Relaxed surfaces of FeMoO4 (P-1)

Miller indices refer to the conventional cell with roughly a = 4.7 Å, b = 5.7 Å, c = 4.9 Å, alpha = 90.7°, beta = 90.3°, gamma = 87.7°. A slab's termination, or an adsorbate's site, needn't be the most stable one. Unless it was free, the lattice is the bulk crystal's, which may come from another functional.

A (1-10) slab with OH added as an adsorbate (12 Fe, 1 H, 12 Mo and 49 O atoms, net moment 1 μB), relaxed in r2SCAN+U with the first 24 atoms held:
74
Lattice="9.049 0 0 3.7538 8.397 0 0 0 24.4289" pbc="T T F"
O 9.836 7.757 5.089
O 2.111 2.163 5.619
O 4.214 4.47 5.596
O 7.723 6.003 5.835
Fe 5.985 5.223 6.226
Mo 2.901 3.57 6.399
Mo 8.83 7.312 6.372
Fe 0.804 1.159 6.68
O 10.598 4.613 6.733
O 4.047 0.301 6.803
O 6.458 3.373 6.896
O 3.89 7.73 6.939
O 9.849 7.008 7.889
O 8.589 2.138 8.025
O 3.535 2.95 7.953
O 5.831 6.27 8.009
Mo 6.834 2.845 8.508
Fe 3.723 0.94 8.63
Mo 4.126 7.062 8.576
O 1.609 0.75 8.663
O 5.918 1.346 8.725
O 8.031 4.807 8.724
Fe 10.063 5.129 8.668
O 3.181 5.572 8.689
O 5.78 4.003 9.514
O 7.811 7.448 9.6
O 12.185 8.244 9.564
O 10.528 3.333 9.665
Mo 6.937 5.925 9.707
Mo 9.601 1.835 9.793
Fe 10.072 7.983 9.764
Fe 3.72 3.816 9.886
O 7.926 2.545 10.345
O 5.201 6.729 10.293
O 3.837 1.791 10.512
O 10.217 6.027 10.545
O 0.961 1.143 11.405
O 7.294 5.335 11.369
O 5.922 0.423 11.557
O 3.28 4.643 11.672
Fe 7.495 3.385 12.139
Fe 4.757 7.518 12.065
Mo 4.193 1.13 12.172
Mo 10.577 5.48 12.205
O 9.713 3.937 12.334
O 7.005 8.041 12.288
O 5.431 3.134 12.381
O 11.735 7.343 12.374
O 3.119 2.298 13.117
O 9.447 6.55 13.156
O 7.915 1.624 13.27
Fe 1.022 2.069 13.256
Mo 4.363 4.242 13.333
O 5.275 5.775 13.284
Fe 7.406 6.261 13.284
Mo 6.936 0.141 13.387
O 5.255 0.811 13.83
O 1.181 0.099 13.967
O 2.618 5.161 13.971
O 7.635 4.357 14.065
O 4.438 3.602 14.972
O 11.071 7.829 14.974
O 9.979 2.92 15.101
O 6.926 6.899 15.221
Mo 8.708 4.168 15.522
Mo 5.528 7.889 15.538
Fe 11.526 6.049 15.662
Fe 2.873 2.754 15.954
O 9.6 5.643 15.978
O 4.206 6.92 16.249
O 2.329 0.916 16.455
O 7.818 3.639 16.854
O 2.799 4.528 16.892
H 2.301 4.589 17.712

A (1-10) slab with OH added as an adsorbate (12 Fe, 1 H, 12 Mo and 49 O atoms, net moment 1 μB), relaxed in r2SCAN+U with the first 24 atoms held:
74
Lattice="9.049 0 0 3.7538 8.397 0 0 0 24.4289" pbc="T T F"
O 9.836 7.757 5.089
O 2.111 2.163 5.619
O 4.214 4.47 5.596
O 7.723 6.003 5.835
Fe 5.985 5.223 6.226
Mo 2.901 3.57 6.399
Mo 8.83 7.312 6.372
Fe 0.804 1.159 6.68
O 10.598 4.613 6.733
O 4.047 0.301 6.803
O 6.458 3.373 6.896
O 3.89 7.73 6.939
O 9.849 7.008 7.889
O 8.589 2.138 8.025
O 3.535 2.95 7.953
O 5.831 6.27 8.009
Mo 6.834 2.845 8.508
Fe 3.723 0.94 8.63
Mo 4.126 7.062 8.576
O 1.609 0.75 8.663
O 5.918 1.346 8.725
O 8.031 4.807 8.724
Fe 10.063 5.129 8.668
O 3.181 5.572 8.689
O 5.785 4.005 9.509
O 7.829 7.458 9.605
O 12.187 8.242 9.575
O 10.515 3.334 9.652
Mo 6.947 5.933 9.703
Mo 9.597 1.836 9.802
Fe 10.078 7.967 9.772
Fe 3.726 3.829 9.861
O 5.214 6.739 10.286
O 7.918 2.532 10.351
O 3.785 1.806 10.522
O 10.242 6.022 10.569
O 7.316 5.323 11.347
O 0.977 1.161 11.417
O 5.917 0.434 11.613
O 3.3 4.629 11.619
Mo 4.238 1.161 12.139
Fe 4.788 7.543 12.052
Fe 7.455 3.357 12.163
Mo 10.631 5.414 12.216
O 5.361 3.112 12.339
O 9.74 3.898 12.331
O 7.071 8.057 12.285
O 11.774 7.353 12.405
O 5.333 5.811 13.201
Fe 7.49 6.25 13.236
O 9.522 6.546 13.173
O 7.884 1.564 13.288
Fe 1.044 2.041 13.309
O 3.165 2.224 13.291
Mo 4.386 4.325 13.36
Mo 6.964 0.062 13.453
O 5.244 0.798 13.945
O 2.704 5.094 13.915
O 1.233 0.044 13.952
O 7.666 4.347 13.988
O 4.738 3.633 14.952
O 11.128 7.787 15.044
O 9.785 2.771 15.118
O 6.938 6.732 15.184
Fe 3.974 1.87 15.279
Mo 8.713 4.138 15.49
Mo 5.62 7.825 15.507
O 9.744 5.549 15.943
Fe 11.561 6.146 15.929
O 2.67 0.824 16.29
O 4.275 7.003 16.319
O 7.76 3.713 16.819
O 2.959 4.825 17.021
H 2.167 4.424 17.4

A (1-10) slab with O added as an adsorbate (12 Fe, 12 Mo and 49 O atoms), relaxed in r2SCAN+U with the first 24 atoms held:
73
Lattice="9.049 0 0 3.7538 8.397 0 0 0 24.4289" pbc="T T F"
O 9.836 7.757 5.089
O 2.111 2.163 5.619
O 4.214 4.47 5.596
O 7.723 6.003 5.835
Fe 5.985 5.223 6.226
Mo 2.901 3.57 6.399
Mo 8.83 7.312 6.372
Fe 0.804 1.159 6.68
O 10.598 4.613 6.733
O 4.047 0.301 6.803
O 6.458 3.373 6.896
O 3.89 7.73 6.939
O 9.849 7.008 7.889
O 8.589 2.138 8.025
O 3.535 2.95 7.953
O 5.831 6.27 8.009
Mo 6.834 2.845 8.508
Fe 3.723 0.94 8.63
Mo 4.126 7.062 8.576
O 1.609 0.75 8.663
O 5.918 1.346 8.725
O 8.031 4.807 8.724
Fe 10.063 5.129 8.668
O 3.181 5.572 8.689
O 5.784 4.006 9.508
O 7.827 7.457 9.603
O 12.187 8.242 9.575
O 10.517 3.336 9.656
Mo 6.948 5.93 9.708
Mo 9.599 1.837 9.803
Fe 10.076 7.971 9.767
Fe 3.724 3.825 9.862
O 5.215 6.736 10.288
O 7.922 2.535 10.352
O 3.778 1.804 10.526
O 10.233 6.02 10.561
O 7.332 5.319 11.347
O 0.976 1.163 11.418
O 5.904 0.424 11.602
O 3.309 4.635 11.632
Mo 4.235 1.142 12.139
Fe 4.781 7.543 12.053
Fe 7.49 3.355 12.176
Mo 10.642 5.445 12.206
O 5.387 3.105 12.304
O 7.059 8.047 12.289
O 9.777 3.915 12.352
O 11.765 7.342 12.393
O 5.361 5.798 13.176
O 9.517 6.548 13.171
O 7.892 1.563 13.289
Fe 1.041 2.041 13.317
O 3.173 2.232 13.284
Mo 4.432 4.304 13.327
Fe 7.497 6.242 13.255
Mo 6.958 0.065 13.465
O 5.241 0.806 13.941
O 2.745 5.123 13.944
O 1.217 0.033 13.954
O 7.689 4.337 14.002
O 4.786 3.613 14.913
O 11.125 7.765 15.017
O 9.794 2.768 15.126
O 6.894 6.723 15.185
Fe 3.908 1.911 15.294
Mo 8.723 4.131 15.517
Mo 5.58 7.815 15.52
Fe 11.589 5.953 15.79
O 9.724 5.584 15.924
O 2.635 0.816 16.292
O 4.222 6.97 16.299
O 2.959 4.643 16.644
O 7.747 3.714 16.826

A (1-10) slab with O2H added as an adsorbate (12 Fe, 1 H, 12 Mo and 50 O atoms, net moment 1 μB), relaxed in r2SCAN+U with the first 24 atoms held:
75
Lattice="9.049 0 0 3.7538 8.397 0 0 0 24.4289" pbc="T T F"
O 9.836 7.757 5.089
O 2.111 2.163 5.619
O 4.214 4.47 5.596
O 7.723 6.003 5.835
Fe 5.985 5.223 6.226
Mo 2.901 3.57 6.399
Mo 8.83 7.312 6.372
Fe 0.804 1.159 6.68
O 10.598 4.613 6.733
O 4.047 0.301 6.803
O 6.458 3.373 6.896
O 3.89 7.73 6.939
O 9.849 7.008 7.889
O 8.589 2.138 8.025
O 3.535 2.95 7.953
O 5.831 6.27 8.009
Mo 6.834 2.845 8.508
Fe 3.723 0.94 8.63
Mo 4.126 7.062 8.576
O 1.609 0.75 8.663
O 5.918 1.346 8.725
O 8.031 4.807 8.724
Fe 10.063 5.129 8.668
O 3.181 5.572 8.689
O 5.786 4.006 9.509
O 7.826 7.457 9.602
O 12.187 8.242 9.574
O 10.516 3.335 9.654
Mo 6.947 5.931 9.706
Mo 9.597 1.836 9.803
Fe 10.078 7.966 9.766
Fe 3.723 3.828 9.862
O 5.214 6.735 10.288
O 7.921 2.536 10.35
O 3.779 1.807 10.521
O 10.239 6.02 10.573
O 0.979 1.159 11.417
O 7.326 5.324 11.35
O 5.902 0.426 11.596
O 3.303 4.628 11.63
Mo 4.233 1.142 12.132
Fe 4.791 7.542 12.056
Fe 7.479 3.367 12.17
Mo 10.632 5.431 12.223
O 5.375 3.113 12.322
O 9.752 3.907 12.345
O 7.059 8.043 12.283
O 11.777 7.351 12.393
O 5.346 5.803 13.198
Fe 7.489 6.245 13.25
O 9.524 6.548 13.189
O 7.897 1.586 13.268
Fe 1.045 2.039 13.308
O 3.167 2.222 13.28
Mo 4.406 4.312 13.339
Mo 6.976 0.08 13.445
O 5.24 0.811 13.929
O 2.721 5.104 13.932
O 1.228 0.036 13.97
O 7.682 4.352 14.013
O 4.742 3.62 14.936
O 11.132 7.826 15.013
O 9.792 2.759 15.123
O 6.925 6.734 15.2
Fe 3.971 1.852 15.264
Mo 8.715 4.114 15.521
Mo 5.61 7.827 15.53
Fe 11.602 6.055 15.829
O 9.751 5.503 16.021
O 2.667 0.828 16.303
O 4.268 6.993 16.348
O 7.759 3.658 16.84
O 3.058 4.55 16.801
O 2.674 4.839 18.103
H 10.835 4.438 18.168

A (1-10) slab with O2H added as an adsorbate (12 Fe, 1 H, 12 Mo and 50 O atoms, net moment 1 μB), relaxed in r2SCAN+U with the first 24 atoms held:
75
Lattice="9.049 0 0 3.7538 8.397 0 0 0 24.4289" pbc="T T F"
O 9.836 7.757 5.089
O 2.111 2.163 5.619
O 4.214 4.47 5.596
O 7.723 6.003 5.835
Fe 5.985 5.223 6.226
Mo 2.901 3.57 6.399
Mo 8.83 7.312 6.372
Fe 0.804 1.159 6.68
O 10.598 4.613 6.733
O 4.047 0.301 6.803
O 6.458 3.373 6.896
O 3.89 7.73 6.939
O 9.849 7.008 7.889
O 8.589 2.138 8.025
O 3.535 2.95 7.953
O 5.831 6.27 8.009
Mo 6.834 2.845 8.508
Fe 3.723 0.94 8.63
Mo 4.126 7.062 8.576
O 1.609 0.75 8.663
O 5.918 1.346 8.725
O 8.031 4.807 8.724
Fe 10.063 5.129 8.668
O 3.181 5.572 8.689
O 5.784 4.004 9.512
O 7.824 7.461 9.598
O 12.188 8.242 9.573
O 10.518 3.335 9.656
Mo 6.945 5.935 9.701
Mo 9.601 1.834 9.807
Fe 10.078 7.965 9.763
Fe 3.72 3.828 9.866
O 7.923 2.532 10.347
O 5.213 6.736 10.289
O 3.783 1.808 10.529
O 10.228 6.019 10.57
O 7.328 5.328 11.343
O 0.99 1.158 11.417
O 5.901 0.421 11.588
O 3.296 4.625 11.642
Mo 4.234 1.126 12.134
Fe 4.8 7.545 12.066
Fe 7.483 3.366 12.156
Mo 10.615 5.424 12.218
O 5.381 3.118 12.343
O 9.744 3.897 12.347
O 7.059 8.024 12.281
O 11.786 7.33 12.398
O 7.9 1.582 13.222
O 5.322 5.805 13.211
Fe 7.495 6.224 13.237
O 9.544 6.555 13.201
Fe 1.052 2.031 13.335
O 3.18 2.209 13.286
Mo 4.403 4.307 13.337
Mo 6.998 0.077 13.441
O 5.258 0.815 13.918
O 2.681 5.072 13.937
O 1.231 0.023 13.996
O 7.628 4.338 13.98
O 4.688 3.672 14.976
O 11.174 7.888 15.029
O 9.691 2.662 15.146
O 7.006 6.782 15.168
Fe 4.055 1.847 15.265
Mo 8.601 4.026 15.534
Mo 5.69 7.853 15.541
Fe 11.512 6.015 15.705
O 9.624 5.392 15.997
O 2.749 0.855 16.302
O 4.451 6.964 16.46
O 7.568 3.625 16.819
O 2.95 4.834 17.337
H 4.562 5.694 17.404
O 4.177 4.852 17.821

A (1-10) slab with O2H added as an adsorbate (12 Fe, 1 H, 12 Mo and 50 O atoms, net moment 1 μB), relaxed in r2SCAN+U with the first 24 atoms held:
75
Lattice="9.049 0 0 3.7538 8.397 0 0 0 24.4289" pbc="T T F"
O 9.836 7.757 5.089
O 2.111 2.163 5.619
O 4.214 4.47 5.596
O 7.723 6.003 5.835
Fe 5.985 5.223 6.226
Mo 2.901 3.57 6.399
Mo 8.83 7.312 6.372
Fe 0.804 1.159 6.68
O 10.598 4.613 6.733
O 4.047 0.301 6.803
O 6.458 3.373 6.896
O 3.89 7.73 6.939
O 9.849 7.008 7.889
O 8.589 2.138 8.025
O 3.535 2.95 7.953
O 5.831 6.27 8.009
Mo 6.834 2.845 8.508
Fe 3.723 0.94 8.63
Mo 4.126 7.062 8.576
O 1.609 0.75 8.663
O 5.918 1.346 8.725
O 8.031 4.807 8.724
Fe 10.063 5.129 8.668
O 3.181 5.572 8.689
O 5.784 4.005 9.509
O 7.827 7.458 9.601
O 12.187 8.24 9.576
O 10.519 3.339 9.657
Mo 6.947 5.932 9.705
Mo 9.602 1.837 9.802
Fe 10.076 7.97 9.769
Fe 3.721 3.828 9.867
O 7.923 2.534 10.349
O 5.214 6.735 10.288
O 3.781 1.808 10.525
O 10.232 6.019 10.572
O 7.331 5.32 11.344
O 0.98 1.163 11.414
O 5.906 0.423 11.601
O 3.303 4.633 11.643
Mo 4.237 1.136 12.134
Fe 4.783 7.544 12.056
Fe 7.491 3.35 12.16
Mo 10.633 5.447 12.221
O 5.391 3.109 12.312
O 7.065 8.038 12.277
O 9.772 3.915 12.363
O 11.769 7.331 12.415
O 5.344 5.798 13.183
Fe 7.488 6.235 13.241
O 9.52 6.552 13.192
O 7.894 1.563 13.272
Fe 1.052 2.037 13.318
O 3.18 2.228 13.28
Mo 4.427 4.297 13.325
Mo 6.966 0.068 13.474
O 1.242 0.036 13.945
O 5.241 0.812 13.937
O 7.645 4.326 13.978
O 2.729 5.106 13.968
O 4.759 3.628 14.93
O 11.115 7.818 15.049
O 9.746 2.729 15.124
O 6.949 6.725 15.177
Fe 3.966 1.882 15.298
Mo 8.656 4.081 15.504
Mo 5.633 7.822 15.507
Fe 11.597 5.949 15.795
O 9.684 5.482 15.96
O 2.679 0.82 16.297
O 4.3 6.985 16.301
O 7.687 3.646 16.818
O 3.111 4.466 16.841
O 2.61 5.334 17.895
H 10.782 4.955 18.074

A (1-10) slab with O2H added as an adsorbate (12 Fe, 1 H, 12 Mo and 50 O atoms, net moment 1 μB), relaxed in r2SCAN+U with the first 24 atoms held:
75
Lattice="9.049 0 0 3.7538 8.397 0 0 0 24.4289" pbc="T T F"
O 9.836 7.757 5.089
O 2.111 2.163 5.619
O 4.214 4.47 5.596
O 7.723 6.003 5.835
Fe 5.985 5.223 6.226
Mo 2.901 3.57 6.399
Mo 8.83 7.312 6.372
Fe 0.804 1.159 6.68
O 10.598 4.613 6.733
O 4.047 0.301 6.803
O 6.458 3.373 6.896
O 3.89 7.73 6.939
O 9.849 7.008 7.889
O 8.589 2.138 8.025
O 3.535 2.95 7.953
O 5.831 6.27 8.009
Mo 6.834 2.845 8.508
Fe 3.723 0.94 8.63
Mo 4.126 7.062 8.576
O 1.609 0.75 8.663
O 5.918 1.346 8.725
O 8.031 4.807 8.724
Fe 10.063 5.129 8.668
O 3.181 5.572 8.689
O 5.784 4.005 9.509
O 7.827 7.458 9.601
O 12.187 8.241 9.575
O 10.518 3.337 9.656
Mo 6.947 5.931 9.706
Mo 9.6 1.837 9.803
Fe 10.077 7.97 9.767
Fe 3.72 3.827 9.862
O 7.923 2.534 10.35
O 5.214 6.735 10.288
O 3.782 1.806 10.524
O 10.234 6.021 10.569
O 7.331 5.32 11.345
O 0.979 1.163 11.417
O 5.904 0.422 11.601
O 3.302 4.631 11.636
Mo 4.233 1.132 12.134
Fe 4.785 7.546 12.056
Fe 7.496 3.357 12.168
Mo 10.629 5.445 12.218
O 5.392 3.107 12.315
O 7.061 8.034 12.279
O 9.765 3.914 12.354
O 11.769 7.339 12.409
O 5.345 5.8 13.182
Fe 7.488 6.231 13.246
O 9.52 6.553 13.186
O 7.895 1.569 13.272
Fe 1.046 2.039 13.323
O 3.175 2.224 13.275
Mo 4.424 4.3 13.314
Mo 6.967 0.074 13.467
O 5.239 0.813 13.935
O 2.722 5.105 13.949
O 1.235 0.033 13.956
O 7.657 4.329 13.994
O 4.727 3.639 14.928
O 11.12 7.823 15.042
O 9.761 2.739 15.128
O 6.939 6.729 15.179
Fe 3.95 1.884 15.287
Mo 8.676 4.095 15.521
Mo 5.62 7.815 15.516
Fe 11.589 5.959 15.759
O 9.689 5.515 15.94
O 2.671 0.815 16.301
O 4.286 6.958 16.306
O 7.699 3.664 16.831
O 2.827 4.602 17.028
O 4.108 4.381 17.583
H 3.866 4.12 18.483

A (1-10) slab (12 Fe, 12 Mo and 48 O atoms), relaxed in r2SCAN+U with the first 24 atoms held:
72
Lattice="9.049 0 0 3.7538 8.397 0 0 0 24.4289" pbc="T T F"
O 9.836 7.757 5.089
O 2.111 2.163 5.619
O 4.214 4.47 5.596
O 7.723 6.003 5.835
Fe 5.985 5.223 6.226
Mo 2.901 3.57 6.399
Mo 8.83 7.312 6.372
Fe 0.804 1.159 6.68
O 10.598 4.613 6.733
O 4.047 0.301 6.803
O 6.458 3.373 6.896
O 3.89 7.73 6.939
O 9.849 7.008 7.889
O 8.589 2.138 8.025
O 3.535 2.95 7.953
O 5.831 6.27 8.009
Mo 6.834 2.845 8.508
Fe 3.723 0.94 8.63
Mo 4.126 7.062 8.576
O 1.609 0.75 8.663
O 5.918 1.346 8.725
O 8.031 4.807 8.724
Fe 10.063 5.129 8.668
O 3.181 5.572 8.689
O 5.786 4.005 9.513
O 7.82 7.456 9.598
O 12.186 8.241 9.572
O 10.518 3.334 9.655
Mo 6.944 5.929 9.706
Mo 9.598 1.836 9.804
Fe 10.079 7.964 9.759
Fe 3.722 3.83 9.865
O 7.924 2.539 10.349
O 5.211 6.727 10.29
O 3.781 1.812 10.52
O 10.243 6.027 10.573
O 0.986 1.145 11.41
O 7.326 5.328 11.355
O 5.892 0.419 11.581
O 3.308 4.627 11.639
Mo 4.217 1.12 12.126
Fe 4.799 7.523 12.064
Fe 7.489 3.39 12.17
Mo 10.625 5.425 12.222
O 9.749 3.898 12.33
O 7.053 8.017 12.273
O 5.381 3.114 12.357
O 11.785 7.352 12.416
O 7.899 1.613 13.207
O 5.339 5.781 13.239
O 9.541 6.548 13.205
Fe 1.04 2.015 13.3
O 3.154 2.204 13.266
Fe 7.506 6.224 13.26
Mo 6.982 0.113 13.421
Mo 4.393 4.293 13.354
O 5.226 0.82 13.904
O 2.69 5.085 13.919
O 1.236 0.004 13.976
O 7.724 4.347 14.038
O 4.628 3.625 14.991
O 11.111 7.981 15.034
O 9.772 2.655 15.127
Fe 3.958 1.797 15.248
O 6.973 6.734 15.198
Mo 5.622 7.779 15.53
Mo 8.74 4.041 15.556
Fe 11.584 6.131 15.704
O 9.847 5.35 16.095
O 2.658 0.788 16.311
O 4.306 6.881 16.332
O 7.733 3.596 16.837

A (1-10) slab with OH added as an adsorbate (12 Fe, 1 H, 12 Mo and 49 O atoms, net moment 1 μB), relaxed in r2SCAN+U with the first 24 atoms held:
74
Lattice="9.049 0 0 3.7538 8.397 0 0 0 24.4289" pbc="T T F"
O 9.836 7.757 5.089
O 2.111 2.163 5.619
O 4.214 4.47 5.596
O 7.723 6.003 5.835
Fe 5.985 5.223 6.226
Mo 2.901 3.57 6.399
Mo 8.83 7.312 6.372
Fe 0.804 1.159 6.68
O 10.598 4.613 6.733
O 4.047 0.301 6.803
O 6.458 3.373 6.896
O 3.89 7.73 6.939
O 9.849 7.008 7.889
O 8.589 2.138 8.025
O 3.535 2.95 7.953
O 5.831 6.27 8.009
Mo 6.834 2.845 8.508
Fe 3.723 0.94 8.63
Mo 4.126 7.062 8.576
O 1.609 0.75 8.663
O 5.918 1.346 8.725
O 8.031 4.807 8.724
Fe 10.063 5.129 8.668
O 3.181 5.572 8.689
O 5.786 4.006 9.519
O 7.807 7.444 9.598
O 12.188 8.246 9.564
O 10.532 3.33 9.652
Mo 6.938 5.919 9.719
Fe 10.08 7.976 9.745
Mo 9.599 1.838 9.797
Fe 3.726 3.806 9.867
O 7.925 2.549 10.344
O 5.203 6.717 10.298
O 3.823 1.786 10.528
O 10.25 6.038 10.533
O 0.966 1.141 11.404
O 7.322 5.337 11.385
O 5.896 0.391 11.549
O 3.316 4.608 11.658
Fe 4.777 7.523 12.068
Mo 4.167 1.088 12.172
Fe 7.534 3.415 12.174
O 9.714 3.924 12.246
Mo 10.595 5.446 12.184
O 11.742 7.373 12.348
O 6.98 8.007 12.29
O 5.459 3.138 12.403
O 7.887 1.634 13.222
O 3.132 2.255 13.172
O 9.475 6.511 13.16
Mo 6.928 0.15 13.331
Fe 0.948 2.068 13.263
Mo 4.393 4.26 13.323
O 5.334 5.761 13.291
Fe 7.477 6.2 13.357
O 5.235 0.803 13.814
O 2.662 5.203 13.886
O 1.105 0.042 13.988
O 7.841 4.314 14.184
O 10.185 2.931 14.953
O 4.398 3.629 14.992
O 11.016 7.861 14.955
O 6.911 6.911 15.169
Fe 2.89 2.393 15.43
Fe 11.5 6.128 15.539
Mo 5.459 7.796 15.541
Mo 8.668 4.042 15.786
O 10.064 5.22 16.23
O 4.16 6.72 16.228
O 2.266 0.78 16.486
O 8.353 2.268 16.462
O 7.563 4.627 16.927
H 7.632 2.291 17.104

A (1-10) slab with OH added as an adsorbate (12 Fe, 1 H, 12 Mo and 49 O atoms, net moment 1 μB), relaxed in r2SCAN+U with the first 24 atoms held:
74
Lattice="9.049 0 0 3.7538 8.397 0 0 0 24.4289" pbc="T T F"
O 9.836 7.757 5.089
O 2.111 2.163 5.619
O 4.214 4.47 5.596
O 7.723 6.003 5.835
Fe 5.985 5.223 6.226
Mo 2.901 3.57 6.399
Mo 8.83 7.312 6.372
Fe 0.804 1.159 6.68
O 10.598 4.613 6.733
O 4.047 0.301 6.803
O 6.458 3.373 6.896
O 3.89 7.73 6.939
O 9.849 7.008 7.889
O 8.589 2.138 8.025
O 3.535 2.95 7.953
O 5.831 6.27 8.009
Mo 6.834 2.845 8.508
Fe 3.723 0.94 8.63
Mo 4.126 7.062 8.576
O 1.609 0.75 8.663
O 5.918 1.346 8.725
O 8.031 4.807 8.724
Fe 10.063 5.129 8.668
O 3.181 5.572 8.689
O 5.787 4.003 9.517
O 10.527 3.339 9.647
O 7.826 7.466 9.601
O 12.188 8.242 9.578
Mo 6.955 5.93 9.719
Fe 10.087 7.952 9.727
Mo 9.589 1.847 9.812
Fe 3.721 3.83 9.85
O 5.216 6.718 10.291
O 7.935 2.549 10.359
O 3.749 1.802 10.541
O 10.279 6.041 10.569
O 1.001 1.143 11.407
O 7.357 5.34 11.351
O 5.865 0.397 11.582
O 3.353 4.618 11.642
Mo 4.221 1.07 12.102
Fe 4.85 7.526 12.056
Mo 10.648 5.435 12.222
Fe 7.532 3.437 12.302
O 9.807 3.903 12.281
O 7.065 7.975 12.3
O 5.359 3.078 12.386
O 11.839 7.34 12.418
O 7.828 1.569 13.128
O 5.364 5.768 13.244
O 9.59 6.583 13.192
Fe 0.956 2.043 13.279
O 3.111 2.146 13.317
Mo 4.398 4.312 13.332
Mo 7.001 0.048 13.413
Fe 7.548 6.088 13.404
O 1.194 0.001 13.949
O 5.187 0.811 13.95
O 2.717 5.097 13.917
O 7.863 4.326 14.028
Fe 3.976 1.809 15.043
O 4.577 3.586 15.006
O 9.593 2.544 15.05
O 11.135 8.04 15.053
O 6.883 6.823 15.191
Mo 5.574 7.89 15.534
Fe 11.548 6.16 15.721
Mo 8.817 3.954 15.905
O 9.758 5.508 15.947
O 2.75 0.945 16.175
O 4.275 6.991 16.359
O 7.272 3.957 16.61
O 9.644 3.28 17.518
H 9.074 3.343 18.29

A (1-10) slab with OH added as an adsorbate (12 Fe, 1 H, 12 Mo and 49 O atoms, net moment 1 μB), relaxed in r2SCAN+U with the first 24 atoms held:
74
Lattice="9.049 0 0 3.7538 8.397 0 0 0 24.4289" pbc="T T F"
O 9.836 7.757 5.089
O 2.111 2.163 5.619
O 4.214 4.47 5.596
O 7.723 6.003 5.835
Fe 5.985 5.223 6.226
Mo 2.901 3.57 6.399
Mo 8.83 7.312 6.372
Fe 0.804 1.159 6.68
O 10.598 4.613 6.733
O 4.047 0.301 6.803
O 6.458 3.373 6.896
O 3.89 7.73 6.939
O 9.849 7.008 7.889
O 8.589 2.138 8.025
O 3.535 2.95 7.953
O 5.831 6.27 8.009
Mo 6.834 2.845 8.508
Fe 3.723 0.94 8.63
Mo 4.126 7.062 8.576
O 1.609 0.75 8.663
O 5.918 1.346 8.725
O 8.031 4.807 8.724
Fe 10.063 5.129 8.668
O 3.181 5.572 8.689
O 5.785 4.007 9.51
O 10.52 3.333 9.641
O 7.821 7.452 9.601
O 12.19 8.244 9.575
Mo 6.944 5.926 9.711
Mo 9.594 1.84 9.803
Fe 10.086 7.96 9.753
Fe 3.724 3.828 9.859
O 5.21 6.728 10.29
O 7.921 2.54 10.353
O 3.785 1.805 10.517
O 10.245 6.03 10.569
O 0.983 1.166 11.416
O 7.327 5.321 11.359
O 5.896 0.42 11.577
O 3.303 4.633 11.622
Mo 4.215 1.095 12.114
Fe 4.784 7.541 12.054
Fe 7.504 3.392 12.209
Mo 10.603 5.423 12.225
O 9.741 3.869 12.274
O 7.049 8 12.268
O 5.37 3.13 12.35
O 11.763 7.372 12.401
O 7.951 1.606 13.23
O 3.102 2.191 13.225
O 5.331 5.812 13.24
O 9.516 6.543 13.183
Fe 1.045 2.089 13.322
Mo 4.384 4.321 13.322
Fe 7.489 6.178 13.288
Mo 6.974 0.125 13.419
O 1.181 0.112 13.936
O 5.217 0.861 13.888
O 2.676 5.124 13.876
O 7.746 4.315 14.067
O 9.983 2.894 14.876
O 4.572 3.639 14.96
O 11.056 7.926 15.012
O 6.939 6.898 15.112
Fe 3.838 1.845 15.223
Mo 5.55 7.853 15.508
Fe 11.537 6.067 15.713
Mo 8.56 4.062 15.751
O 9.869 5.23 16.171
O 2.558 0.847 16.329
O 4.271 6.873 16.265
O 8.421 2.343 16.64
O 7.305 4.579 16.776
H 7.747 2.405 17.328

A (1-10) slab with OH added as an adsorbate (12 Fe, 1 H, 12 Mo and 49 O atoms, net moment 1 μB), relaxed in r2SCAN+U with the first 24 atoms held:
74
Lattice="9.049 0 0 3.7538 8.397 0 0 0 24.4289" pbc="T T F"
O 9.836 7.757 5.089
O 2.111 2.163 5.619
O 4.214 4.47 5.596
O 7.723 6.003 5.835
Fe 5.985 5.223 6.226
Mo 2.901 3.57 6.399
Mo 8.83 7.312 6.372
Fe 0.804 1.159 6.68
O 10.598 4.613 6.733
O 4.047 0.301 6.803
O 6.458 3.373 6.896
O 3.89 7.73 6.939
O 9.849 7.008 7.889
O 8.589 2.138 8.025
O 3.535 2.95 7.953
O 5.831 6.27 8.009
Mo 6.834 2.845 8.508
Fe 3.723 0.94 8.63
Mo 4.126 7.062 8.576
O 1.609 0.75 8.663
O 5.918 1.346 8.725
O 8.031 4.807 8.724
Fe 10.063 5.129 8.668
O 3.181 5.572 8.689
O 5.698 3.999 9.518
O 12.189 8.252 9.545
O 1.54 3.336 9.632
O 7.819 7.463 9.597
Mo 6.944 5.951 9.714
Mo 9.606 1.859 9.794
Fe 10.089 7.973 9.763
Fe 3.776 3.768 9.892
O 7.93 2.586 10.323
O 5.209 6.74 10.283
O 3.823 1.899 10.457
O 10.257 6.047 10.499
O 0.958 1.149 11.378
O 7.304 5.355 11.365
O 5.881 0.449 11.493
O 3.346 4.621 11.526
Fe 4.772 7.537 12.086
Mo 4.193 1.13 12.18
Fe 7.512 3.437 12.22
O 9.712 3.938 12.191
Mo 10.58 5.467 12.183
O 6.983 8.063 12.237
O 11.742 7.384 12.311
O 5.431 3.161 12.366
O 3.116 2.306 13.099
O 9.452 6.55 13.102
O 7.889 1.641 13.188
Fe 0.941 2.1 13.247
Mo 6.944 0.145 13.327
Mo 4.365 4.287 13.318
O 5.311 5.789 13.267
Fe 7.45 6.234 13.35
O 5.205 0.836 13.776
O 2.645 5.16 13.781
O 1.108 0.089 13.956
O 7.811 4.324 14.095
O 10.144 2.964 14.906
O 11.022 7.907 14.911
O 4.38 3.644 14.973
O 6.949 6.989 15.119
Fe 2.812 2.483 15.462
Mo 5.488 7.865 15.522
Fe 11.512 6.094 15.664
Mo 8.567 4.085 15.772
O 9.891 5.231 16.212
O 4.238 6.808 16.23
O 2.281 0.845 16.489
O 8.403 2.33 16.546
O 7.328 4.624 16.793
H 7.671 2.308 17.173
